Relaxed structures from a DFT study of a free-standing (001) film of 6 cation layers cut from monoclinic (P21/c) HfO2; with 1 × (O replaced by 2 Cl) on each face per 26 Å² cell

They can include metastable forms, forms that only their symmetry keeps from distorting, and reference structures, such as a clean host or a free molecule. Many lattices were held, and may come from another functional. Learned potentials proposed many of the starting structures, and made any amorphous part.

A film (4 Cl, 12 Hf and 22 O atoms), relaxed in r2SCAN+rVV10:
38
Lattice="5.0868 0 0 0 5.1829 0 0 0 31" pbc="T T F"
Cl 2.104 4.304 7.024
Cl 4.084 1.631 7.526
Hf 2.34 0.171 9.132
Hf 4.886 2.795 9.531
O 1.573 1.968 9.56
O 0.531 4.668 9.596
O 3.23 3.913 10.31
O 3.767 1.251 10.48
Hf 2.31 2.397 11.588
O 0.372 3.098 11.594
Hf 4.622 4.984 11.827
O 1.353 0.637 12.03
O 3.046 3.844 12.885
O 3.558 1.332 13.027
O 0.188 4.504 13.893
Hf 2.023 0.181 14.049
Hf 4.268 2.795 14.412
O 0.992 1.887 14.574
O 2.707 3.926 15.429
O 3.221 1.245 15.574
O 4.935 3.284 16.43
Hf 1.66 2.377 16.591
Hf 3.905 4.991 16.954
O 0.654 0.667 17.11
O 2.371 3.839 17.976
O 2.883 1.327 18.117
O 4.575 4.535 18.973
Hf 1.307 0.188 19.176
O 0.471 2.075 19.408
Hf 3.62 2.775 19.414
O 2.162 3.92 20.522
O 2.7 1.259 20.692
O 0.313 0.503 21.404
O 4.356 3.204 21.442
Hf 1.044 2.378 21.471
Hf 3.59 5.001 21.869
Cl 1.846 3.543 23.476
Cl 3.829 0.871 23.976
